Relaxed structures from a DFT study of Si(OEt)4 adsorbed on bare Ir(111)

They can include metastable forms and reference structures, such as a clean host or a free molecule. Learned potentials proposed many of the starting structures, and made any amorphous part.

A slab (C8H20Ir64O4Si), relaxed in r2SCAN+rVV10 with the first 32 atoms held:
97
Lattice="10.8437 0 0 -5.4218 9.3909 0 0 0 31" pbc="T T F"
Ir 0 1.565 5
Ir 2.711 1.565 5
Ir 5.422 1.565 5
Ir 8.133 1.565 5
Ir -1.355 3.913 5
Ir 1.355 3.913 5
Ir 4.066 3.913 5
Ir 6.777 3.913 5
Ir -2.711 6.261 5
Ir 0 6.261 5
Ir 2.711 6.261 5
Ir 5.422 6.261 5
Ir -4.066 8.608 5
Ir -1.355 8.608 5
Ir 1.355 8.608 5
Ir 4.066 8.608 5
Ir 1.355 0.783 7.213
Ir 4.066 0.783 7.213
Ir 6.777 0.783 7.213
Ir 9.488 0.783 7.213
Ir 0 3.13 7.213
Ir 2.711 3.13 7.213
Ir 5.422 3.13 7.213
Ir 8.133 3.13 7.213
Ir -1.355 5.478 7.213
Ir 1.355 5.478 7.213
Ir 4.066 5.478 7.213
Ir 6.777 5.478 7.213
Ir -2.711 7.826 7.213
Ir 0 7.826 7.213
Ir 2.711 7.826 7.213
Ir 5.422 7.826 7.213
Ir -1.351 2.344 9.39
Ir 1.362 2.341 9.385
Ir 6.781 2.346 9.39
Ir 4.071 2.354 9.408
Ir -2.706 4.693 9.386
Ir 0.006 4.692 9.386
Ir 2.717 4.691 9.415
Ir 5.421 4.692 9.408
Ir -4.058 7.042 9.382
Ir -1.349 7.041 9.384
Ir 1.368 7.037 9.404
Ir 4.063 7.034 9.414
Ir -5.415 9.387 9.384
Ir -2.704 9.386 9.382
Ir 0.006 9.387 9.383
Ir 2.717 9.388 9.388
Ir 0.003 1.56 11.563
Ir 2.706 1.552 11.557
Ir 5.432 1.55 11.557
Ir 8.14 1.561 11.566
Ir -1.352 3.908 11.563
Ir 1.338 3.897 11.552
Ir 4.08 3.905 11.61
Ir 6.801 3.909 11.56
Ir -2.702 6.259 11.559
Ir -0.011 6.252 11.557
Ir 2.717 6.26 11.615
Ir 5.447 6.271 11.56
Ir -4.057 8.611 11.559
Ir -1.35 8.607 11.561
Ir 1.358 8.618 11.557
Ir 4.077 8.618 11.56
H 5.746 6.421 13.948
H 4.772 2.049 13.967
O 4.118 3.981 14.027
O 2.629 6.158 14.01
H 1.938 8.087 13.989
H -0.028 6.499 14.124
H 6.765 3.597 14.209
H 0.754 3.894 14.409
H 1.897 2.548 14.487
H 4.663 8.55 14.626
H -4.428 8.717 14.635
C 4.797 2.872 14.69
C 1.914 7.24 14.686
C 1.132 3.089 15.048
Si 3.53 5.183 14.996
C 5.738 6.721 15.015
C 0.5 6.848 15.021
C 6.213 3.216 15.077
C 5.576 8.216 15.127
H 0.303 2.399 15.225
H 6.722 2.309 15.415
H 6.692 6.389 15.435
H -0.038 7.723 15.395
H 4.2 2.577 15.559
H 2.482 7.522 15.579
O 4.698 6.035 15.72
H 0.465 6.064 15.778
H 6.248 3.959 15.874
O 2.689 4.6 16.237
H 5.543 8.52 16.175
C 1.655 3.622 16.363
H 0.849 4.091 16.935
H 2.057 2.809 16.977

A slab (C8H20Ir64O4Si), relaxed in r2SCAN+rVV10 with the first 32 atoms held:
97
Lattice="10.8437 0 0 -5.4218 9.3909 0 0 0 31" pbc="T T F"
Ir 0 1.565 5
Ir 2.711 1.565 5
Ir 5.422 1.565 5
Ir 8.133 1.565 5
Ir -1.355 3.913 5
Ir 1.355 3.913 5
Ir 4.066 3.913 5
Ir 6.777 3.913 5
Ir -2.711 6.261 5
Ir 0 6.261 5
Ir 2.711 6.261 5
Ir 5.422 6.261 5
Ir -4.066 8.608 5
Ir -1.355 8.608 5
Ir 1.355 8.608 5
Ir 4.066 8.608 5
Ir 1.355 0.783 7.213
Ir 4.066 0.783 7.213
Ir 6.777 0.783 7.213
Ir 9.488 0.783 7.213
Ir 0 3.13 7.213
Ir 2.711 3.13 7.213
Ir 5.422 3.13 7.213
Ir 8.133 3.13 7.213
Ir -1.355 5.478 7.213
Ir 1.355 5.478 7.213
Ir 4.066 5.478 7.213
Ir 6.777 5.478 7.213
Ir -2.711 7.826 7.213
Ir 0 7.826 7.213
Ir 2.711 7.826 7.213
Ir 5.422 7.826 7.213
Ir 0.006 0.002 9.403
Ir 2.714 0.003 9.405
Ir -1.344 2.342 9.4
Ir 1.361 2.344 9.423
Ir 4.064 2.343 9.405
Ir 6.783 2.345 9.383
Ir -2.706 4.693 9.382
Ir 0.011 4.688 9.402
Ir 2.712 4.689 9.402
Ir 5.43 4.693 9.38
Ir -4.059 7.037 9.38
Ir -1.35 7.039 9.382
Ir 1.362 7.04 9.389
Ir 4.074 7.038 9.38
Ir 0.005 9.388 9.391
Ir 2.717 9.386 9.39
Ir 2.743 1.548 11.603
Ir -0.018 1.554 11.596
Ir 5.443 1.563 11.559
Ir 8.124 1.561 11.557
Ir -1.37 3.922 11.556
Ir 1.357 3.931 11.595
Ir 4.092 3.919 11.553
Ir 6.782 3.912 11.561
Ir -2.707 6.257 11.562
Ir 0.001 6.268 11.559
Ir 2.723 6.267 11.556
Ir 5.428 6.257 11.563
Ir -4.062 8.582 11.556
Ir -1.343 8.592 11.56
Ir 1.362 8.603 11.568
Ir 4.066 8.594 11.557
O 2.72 1.546 14.017
O -0.006 1.619 14.03
O 1.349 3.852 14.039
H 2.766 5.339 14.023
H -1.745 9.131 14.074
H 4.689 9.09 14.061
H 8.194 1.29 14.191
H 5.367 1.567 14.302
H 0.505 6.357 14.306
Si 1.381 2.303 14.563
C 10.137 0.562 14.739
C 2.042 4.924 14.735
C 3.514 0.583 14.757
C 8.747 1.016 15.097
C 4.815 1.21 15.179
C 1.05 5.97 15.173
H 2.93 0.234 15.612
H 8.21 0.196 15.579
H -0.122 0.283 15.622
H 2.596 4.498 15.576
H 1.583 6.804 15.636
H 5.432 0.464 15.686
H 8.759 1.877 15.767
H 4.648 2.051 15.855
H 0.327 5.571 15.888
O 1.472 2.23 16.184
H -0.233 3.383 16.506
C 0.47 2.753 17.064
H -0.096 1.908 17.469
H 1.658 4.402 17.783
C 1.126 3.535 18.176
H 1.838 2.906 18.712
H 0.372 3.887 18.883

A slab (C8H20Ir64O4Si), relaxed in r2SCAN+rVV10 with the first 32 atoms held:
97
Lattice="10.8437 0 0 -5.4218 9.3909 0 0 0 31" pbc="T T F"
Ir 0 1.565 5
Ir 2.711 1.565 5
Ir 5.422 1.565 5
Ir 8.133 1.565 5
Ir -1.355 3.913 5
Ir 1.355 3.913 5
Ir 4.066 3.913 5
Ir 6.777 3.913 5
Ir -2.711 6.261 5
Ir 0 6.261 5
Ir 2.711 6.261 5
Ir 5.422 6.261 5
Ir -4.066 8.608 5
Ir -1.355 8.608 5
Ir 1.355 8.608 5
Ir 4.066 8.608 5
Ir 1.355 0.783 7.213
Ir 4.066 0.783 7.213
Ir 6.777 0.783 7.213
Ir 9.488 0.783 7.213
Ir 0 3.13 7.213
Ir 2.711 3.13 7.213
Ir 5.422 3.13 7.213
Ir 8.133 3.13 7.213
Ir -1.355 5.478 7.213
Ir 1.355 5.478 7.213
Ir 4.066 5.478 7.213
Ir 6.777 5.478 7.213
Ir -2.711 7.826 7.213
Ir 0 7.826 7.213
Ir 2.711 7.826 7.213
Ir 5.422 7.826 7.213
Ir -1.35 2.347 9.399
Ir 1.36 2.345 9.386
Ir 4.073 2.345 9.39
Ir 6.784 2.343 9.388
Ir -2.697 4.689 9.414
Ir 0.002 4.695 9.423
Ir 2.716 4.695 9.385
Ir 5.428 4.692 9.387
Ir -4.058 7.038 9.389
Ir -1.345 7.036 9.411
Ir 1.356 7.039 9.403
Ir 4.072 7.04 9.382
Ir -5.416 9.385 9.382
Ir -2.705 9.389 9.386
Ir 0.006 9.388 9.389
Ir 2.718 9.387 9.38
Ir 0.014 1.548 11.553
Ir 2.716 1.562 11.564
Ir 5.426 1.563 11.566
Ir 8.126 1.553 11.557
Ir -1.351 3.896 11.606
Ir 1.39 3.897 11.554
Ir 4.072 3.91 11.566
Ir 6.767 3.903 11.563
Ir -2.726 6.267 11.574
Ir 0.01 6.269 11.606
Ir 2.732 6.255 11.559
Ir 5.42 6.261 11.556
Ir -4.062 8.609 11.559
Ir -1.359 8.626 11.559
Ir 1.365 8.618 11.555
Ir 4.072 8.607 11.562
H -0.194 2.065 13.944
O -0.072 6.296 13.95
O -1.175 3.859 13.989
H 0.824 8.131 14.01
H 6.696 4.649 14.179
H 8.203 1.664 14.31
H 2.573 6.374 14.3
H 5.683 6.927 14.254
O -2.659 6.055 14.466
C -0.768 2.646 14.679
Si -1.21 5.349 14.659
C 0.678 7.29 14.699
C 7 5.379 14.942
C 8.868 1.885 15.152
C 5.91 6.39 15.18
C 1.993 6.722 15.162
H -0.1 2.921 15.497
H 5.002 5.882 15.51
H 0.057 7.644 15.528
H 9.185 0.936 15.591
H 2.572 7.5 15.665
H 1.845 5.884 15.847
H 8.31 2.452 15.902
H 7.24 4.829 15.861
H 6.207 7.12 15.937
O -0.863 5.143 16.233
H -2.109 6.617 16.997
C -1.301 5.952 17.324
H -0.461 6.577 17.643
H 8.235 4.451 18.149
C -1.759 5.062 18.456
H -0.952 4.398 18.766
H -2.061 5.666 19.314

A slab (C8H20Ir64O4Si), relaxed in r2SCAN+rVV10 with the first 32 atoms held:
97
Lattice="10.8437 0 0 -5.4218 9.3909 0 0 0 31" pbc="T T F"
Ir 0 1.565 5
Ir 2.711 1.565 5
Ir 5.422 1.565 5
Ir 8.133 1.565 5
Ir -1.355 3.913 5
Ir 1.355 3.913 5
Ir 4.066 3.913 5
Ir 6.777 3.913 5
Ir -2.711 6.261 5
Ir 0 6.261 5
Ir 2.711 6.261 5
Ir 5.422 6.261 5
Ir -4.066 8.608 5
Ir -1.355 8.608 5
Ir 1.355 8.608 5
Ir 4.066 8.608 5
Ir 1.355 0.783 7.213
Ir 4.066 0.783 7.213
Ir 6.777 0.783 7.213
Ir 9.488 0.783 7.213
Ir 0 3.13 7.213
Ir 2.711 3.13 7.213
Ir 5.422 3.13 7.213
Ir 8.133 3.13 7.213
Ir -1.355 5.478 7.213
Ir 1.355 5.478 7.213
Ir 4.066 5.478 7.213
Ir 6.777 5.478 7.213
Ir -2.711 7.826 7.213
Ir 0 7.826 7.213
Ir 2.711 7.826 7.213
Ir 5.422 7.826 7.213
Ir -1.35 2.347 9.399
Ir 1.36 2.345 9.386
Ir 4.073 2.345 9.39
Ir 6.783 2.343 9.388
Ir -2.697 4.689 9.415
Ir 0.002 4.695 9.423
Ir 2.716 4.694 9.385
Ir 5.428 4.692 9.387
Ir -4.058 7.038 9.389
Ir -1.345 7.036 9.411
Ir 1.356 7.039 9.403
Ir 4.072 7.04 9.382
Ir -5.416 9.385 9.382
Ir -2.705 9.389 9.386
Ir 0.006 9.388 9.389
Ir 2.718 9.387 9.38
Ir 0.014 1.548 11.554
Ir 2.716 1.562 11.564
Ir 5.426 1.563 11.566
Ir 8.126 1.553 11.557
Ir -1.351 3.895 11.606
Ir 1.39 3.897 11.554
Ir 4.072 3.91 11.566
Ir 6.766 3.903 11.563
Ir -2.726 6.267 11.574
Ir 0.01 6.268 11.606
Ir 2.732 6.255 11.559
Ir 5.42 6.26 11.556
Ir -4.062 8.609 11.559
Ir -1.359 8.626 11.559
Ir 1.365 8.618 11.556
Ir 4.072 8.606 11.562
H -0.213 2.06 13.949
O -0.071 6.294 13.947
O -1.181 3.86 13.987
H 0.851 8.116 14.01
H 6.68 4.675 14.178
H 8.179 1.677 14.308
H 2.575 6.335 14.299
H 5.691 6.963 14.261
O -2.658 6.065 14.458
C -0.786 2.647 14.681
Si -1.214 5.352 14.655
C 0.693 7.276 14.699
C 6.996 5.402 14.941
C 8.842 1.896 15.152
C 5.919 6.424 15.186
C 1.999 6.689 15.161
H -0.119 2.919 15.501
H 5.008 5.924 15.522
H 0.076 7.638 15.527
H 9.151 0.945 15.594
H 2.589 7.457 15.666
H 1.839 5.852 15.844
H 8.286 2.468 15.898
H 7.236 4.849 15.858
H 6.229 7.15 15.942
O -0.873 5.146 16.23
H -2.088 6.653 16.98
C -1.3 5.97 17.315
H -0.446 6.575 17.638
H 8.193 4.507 18.138
C -1.786 5.097 18.448
H -0.999 4.413 18.766
H -2.078 5.712 19.302

A slab (C8H20Ir64O4Si), relaxed in r2SCAN+rVV10 with the first 32 atoms held:
97
Lattice="10.8437 0 0 -5.4218 9.3909 0 0 0 31" pbc="T T F"
Ir 0 1.565 5
Ir 2.711 1.565 5
Ir 5.422 1.565 5
Ir 8.133 1.565 5
Ir -1.355 3.913 5
Ir 1.355 3.913 5
Ir 4.066 3.913 5
Ir 6.777 3.913 5
Ir -2.711 6.261 5
Ir 0 6.261 5
Ir 2.711 6.261 5
Ir 5.422 6.261 5
Ir -4.066 8.608 5
Ir -1.355 8.608 5
Ir 1.355 8.608 5
Ir 4.066 8.608 5
Ir 1.355 0.783 7.213
Ir 4.066 0.783 7.213
Ir 6.777 0.783 7.213
Ir 9.488 0.783 7.213
Ir 0 3.13 7.213
Ir 2.711 3.13 7.213
Ir 5.422 3.13 7.213
Ir 8.133 3.13 7.213
Ir -1.355 5.478 7.213
Ir 1.355 5.478 7.213
Ir 4.066 5.478 7.213
Ir 6.777 5.478 7.213
Ir -2.711 7.826 7.213
Ir 0 7.826 7.213
Ir 2.711 7.826 7.213
Ir 5.422 7.826 7.213
Ir 5.427 0 9.395
Ir -1.349 2.345 9.388
Ir 1.364 2.343 9.403
Ir 4.069 2.344 9.406
Ir 6.784 2.346 9.391
Ir -2.704 4.691 9.385
Ir 0.006 4.692 9.391
Ir 2.716 4.692 9.394
Ir 5.427 4.692 9.39
Ir -4.061 7.038 9.39
Ir -1.351 7.039 9.386
Ir 1.361 7.039 9.389
Ir 4.073 7.041 9.39
Ir -5.416 9.388 9.39
Ir -2.705 9.388 9.397
Ir 2.715 9.388 9.391
Ir -0.003 1.562 11.561
Ir 2.713 1.558 11.591
Ir 5.431 1.56 11.575
Ir 8.145 1.562 11.562
Ir -1.354 3.91 11.564
Ir 1.358 3.915 11.572
Ir 4.076 3.917 11.566
Ir 6.786 3.917 11.56
Ir -2.705 6.253 11.561
Ir 0.003 6.26 11.56
Ir 2.72 6.264 11.561
Ir 5.427 6.256 11.565
Ir -4.066 8.601 11.562
Ir -1.341 8.595 11.558
Ir 1.364 8.603 11.563
Ir 4.069 8.605 11.564
H 5.545 1.601 13.76
H 1.491 4.075 13.801
H -3.91 8.887 13.834
H -1.49 8.294 14.236
H 2.761 6.188 14.26
O 2.529 1.18 14.367
H 7.925 1.487 14.455
H 6.027 3.089 14.591
C -3.353 9.257 14.718
C 5.872 2.016 14.751
C 1.887 4.311 14.82
H 1.078 6.297 14.8
O 3.154 3.68 14.966
C 2.033 5.799 14.982
C -2.224 8.316 15.053
C 7.129 1.311 15.184
H -2.61 7.302 15.18
H 6.962 0.234 15.254
Si 3.267 2.139 15.469
H 1.163 3.892 15.53
H -4.075 9.34 15.534
O 4.84 1.806 15.699
H 2.384 6.047 15.986
H -1.71 8.619 15.968
H 7.458 1.683 16.157
O 2.508 1.867 16.876
H 3.689 3.173 17.987
C 3.017 2.32 18.135
H 4.597 0.869 18.272
H 2.159 2.669 18.715
C 3.733 1.196 18.851
H 3.062 0.348 18.99
H 4.077 1.53 19.832

The free adsorbate (C8H20O4Si), relaxed in r2SCAN+rVV10:
33
C8H20O4Si
Si -0.01 -0.15 0.174
C -1.793 -3.054 0.962
C -1.94 -1.598 1.348
O -0.674 -0.945 1.427
H -1.131 -3.568 1.661
H -1.382 -3.15 -0.043
H -2.766 -3.549 0.982
H -2.401 -1.508 2.335
H -2.587 -1.081 0.629
C 2.813 -1.945 -0.902
C 1.341 -2.274 -0.769
O 0.522 -1.131 -1.009
H 3.411 -2.852 -0.798
H 3.018 -1.506 -1.879
H 3.125 -1.241 -0.13
H 1.051 -3.027 -1.507
H 1.131 -2.688 0.225
C -2.45 2.739 -0.909
C -1.821 1.808 0.1
O -1.094 0.793 -0.594
H -1.683 3.221 -1.516
H -3.112 2.185 -1.575
H -3.03 3.512 -0.402
H -1.151 2.359 0.77
H -2.592 1.339 0.723
C 1.706 2.909 0.003
C 2.136 1.463 0.124
O 1.19 0.699 0.871
H 1.536 3.34 0.991
H 2.481 3.492 -0.499
H 0.787 2.993 -0.578
H 2.278 1.024 -0.87
H 3.088 1.391 0.656

A slab (C8H20Ir64O4Si), relaxed in rev-vdW-DF2 with the first 32 atoms held:
97
Lattice="10.9141 0 0 -5.4571 9.4519 0 0 0 31.2015" pbc="T T F"
Ir 0 1.575 5.032
Ir 2.729 1.575 5.032
Ir 5.457 1.575 5.032
Ir 8.186 1.575 5.032
Ir -1.364 3.938 5.032
Ir 1.364 3.938 5.032
Ir 4.092 3.938 5.032
Ir 6.821 3.938 5.032
Ir -2.729 6.302 5.032
Ir 0 6.302 5.032
Ir 2.729 6.302 5.032
Ir 5.457 6.302 5.032
Ir -4.092 8.664 5.032
Ir -1.364 8.664 5.032
Ir 1.364 8.664 5.032
Ir 4.092 8.664 5.032
Ir 1.364 0.788 7.26
Ir 4.092 0.788 7.26
Ir 6.821 0.788 7.26
Ir 9.55 0.788 7.26
Ir 0 3.15 7.26
Ir 2.729 3.15 7.26
Ir 5.457 3.15 7.26
Ir 8.186 3.15 7.26
Ir -1.364 5.514 7.26
Ir 1.364 5.514 7.26
Ir 4.092 5.514 7.26
Ir 6.821 5.514 7.26
Ir -2.729 7.877 7.26
Ir 0 7.877 7.26
Ir 2.729 7.877 7.26
Ir 5.457 7.877 7.26
Ir 1.37 2.357 9.447
Ir -2.724 4.724 9.447
Ir 0.005 4.723 9.447
Ir -4.086 7.088 9.445
Ir -1.359 7.087 9.446
Ir -5.452 9.449 9.447
Ir -2.723 9.448 9.445
Ir 0.005 9.449 9.446
Ir 2.734 9.45 9.45
Ir -1.36 2.359 9.451
Ir 4.097 2.369 9.466
Ir 6.825 2.362 9.452
Ir 2.735 4.723 9.471
Ir 5.456 4.724 9.465
Ir 1.375 7.083 9.463
Ir 4.09 7.082 9.471
Ir 0.002 1.572 11.638
Ir 2.724 1.565 11.635
Ir 5.464 1.563 11.634
Ir 8.191 1.572 11.642
Ir -1.361 3.935 11.639
Ir 1.349 3.925 11.628
Ir 6.842 3.936 11.635
Ir -2.722 6.3 11.636
Ir -0.01 6.293 11.633
Ir 5.478 6.311 11.636
Ir -4.085 8.667 11.635
Ir -1.36 8.664 11.638
Ir 1.366 8.671 11.635
Ir 4.1 8.673 11.636
Ir 4.103 3.933 11.678
Ir 2.733 6.298 11.682
H 4.888 2.102 14.08
H 5.715 6.55 14.08
H 1.894 8.088 14.107
O 4.177 4.022 14.184
O 2.62 6.163 14.173
H 6.857 3.686 14.321
H -0.057 6.475 14.251
H 0.825 3.825 14.572
H 1.992 2.487 14.705
C 4.897 2.92 14.823
C 1.882 7.247 14.826
H 4.625 8.665 14.84
H -4.524 8.845 14.809
C 1.21 3.041 15.245
C 6.315 3.292 15.199
Si 3.562 5.214 15.166
C 0.464 6.84 15.155
C 5.734 6.827 15.161
C 5.561 8.323 15.312
H 0.381 2.341 15.442
H 6.847 2.388 15.536
H -0.091 7.718 15.522
H 6.713 6.497 15.55
H 4.318 2.587 15.701
H 2.438 7.564 15.725
H 0.429 6.057 15.925
O 4.72 6.109 15.884
H 6.344 4.04 16.003
O 2.748 4.604 16.427
H 5.552 8.606 16.375
C 1.712 3.619 16.555
H 0.886 4.1 17.105
H 2.111 2.82 17.203

A slab (C8H20Ir64O4Si), relaxed in vdW-DF2 with the first 32 atoms held:
97
Lattice="11.2731 0 0 -5.6365 9.7628 0 0 0 32.2276" pbc="T T F"
Ir 0 1.627 5.198
Ir 2.818 1.627 5.198
Ir 5.637 1.627 5.198
Ir 8.455 1.627 5.198
Ir -1.409 4.068 5.198
Ir 1.409 4.068 5.198
Ir 4.227 4.068 5.198
Ir 7.045 4.068 5.198
Ir -2.818 6.509 5.198
Ir 0 6.509 5.198
Ir 2.818 6.509 5.198
Ir 5.637 6.509 5.198
Ir -4.227 8.949 5.198
Ir -1.409 8.949 5.198
Ir 1.409 8.949 5.198
Ir 4.227 8.949 5.198
Ir 1.409 0.814 7.499
Ir 4.227 0.814 7.499
Ir 7.045 0.814 7.499
Ir 9.864 0.814 7.499
Ir 0 3.254 7.499
Ir 2.818 3.254 7.499
Ir 5.637 3.254 7.499
Ir 8.455 3.254 7.499
Ir -1.409 5.695 7.499
Ir 1.409 5.695 7.499
Ir 4.227 5.695 7.499
Ir 7.045 5.695 7.499
Ir -2.818 8.136 7.499
Ir 0 8.136 7.499
Ir 2.818 8.136 7.499
Ir 5.637 8.136 7.499
Ir 0.002 -0.001 9.756
Ir 8.457 -0.001 9.758
Ir -1.408 2.439 9.759
Ir 1.411 2.437 9.756
Ir 4.229 2.445 9.769
Ir 7.046 2.44 9.759
Ir -2.816 4.881 9.755
Ir 0.001 4.88 9.756
Ir 2.82 4.879 9.767
Ir 5.635 4.88 9.766
Ir -4.224 7.323 9.754
Ir -1.408 7.322 9.754
Ir 1.413 7.32 9.764
Ir 4.225 7.319 9.769
Ir -2.817 9.761 9.755
Ir 0.001 9.761 9.754
Ir 0.001 1.624 12.024
Ir 2.814 1.621 12.02
Ir 5.641 1.617 12.017
Ir 8.458 1.624 12.025
Ir -1.408 4.066 12.022
Ir 1.399 4.058 12.014
Ir 4.231 4.068 12.042
Ir 7.06 4.067 12.016
Ir -2.816 6.508 12.021
Ir -0.007 6.503 12.015
Ir 2.822 6.504 12.038
Ir 5.649 6.516 12.018
Ir -1.407 8.949 12.022
Ir -4.223 8.95 12.022
Ir 1.41 8.954 12.019
Ir 4.231 8.953 12.021
H 5.049 2.289 14.724
H 1.995 8.186 14.8
H 7.032 3.858 14.939
O 4.329 4.203 14.937
H -0.018 6.649 14.882
H 5.872 6.679 14.901
O 2.651 6.237 14.979
H 1.123 3.76 15.188
C 5.088 3.065 15.492
C 1.913 7.387 15.54
H 4.648 8.79 15.467
H -4.88 9.061 15.515
H 2.153 2.397 15.653
C 6.535 3.434 15.817
C 0.449 7.035 15.792
C 5.825 7.023 15.943
C 1.35 3.055 15.992
Si 3.657 5.339 15.954
C 5.567 8.527 15.997
H 7.08 2.531 16.108
H -0.095 7.935 16.095
H 0.459 2.443 16.161
H 4.569 2.694 16.381
H 6.779 6.775 16.416
H 2.405 7.721 16.458
H 6.59 4.153 16.636
H 0.346 6.288 16.581
O 4.794 6.286 16.674
H 5.487 8.865 17.033
O 2.892 4.636 17.222
C 1.714 3.777 17.294
H 0.879 4.399 17.627
H 1.928 3.054 18.084
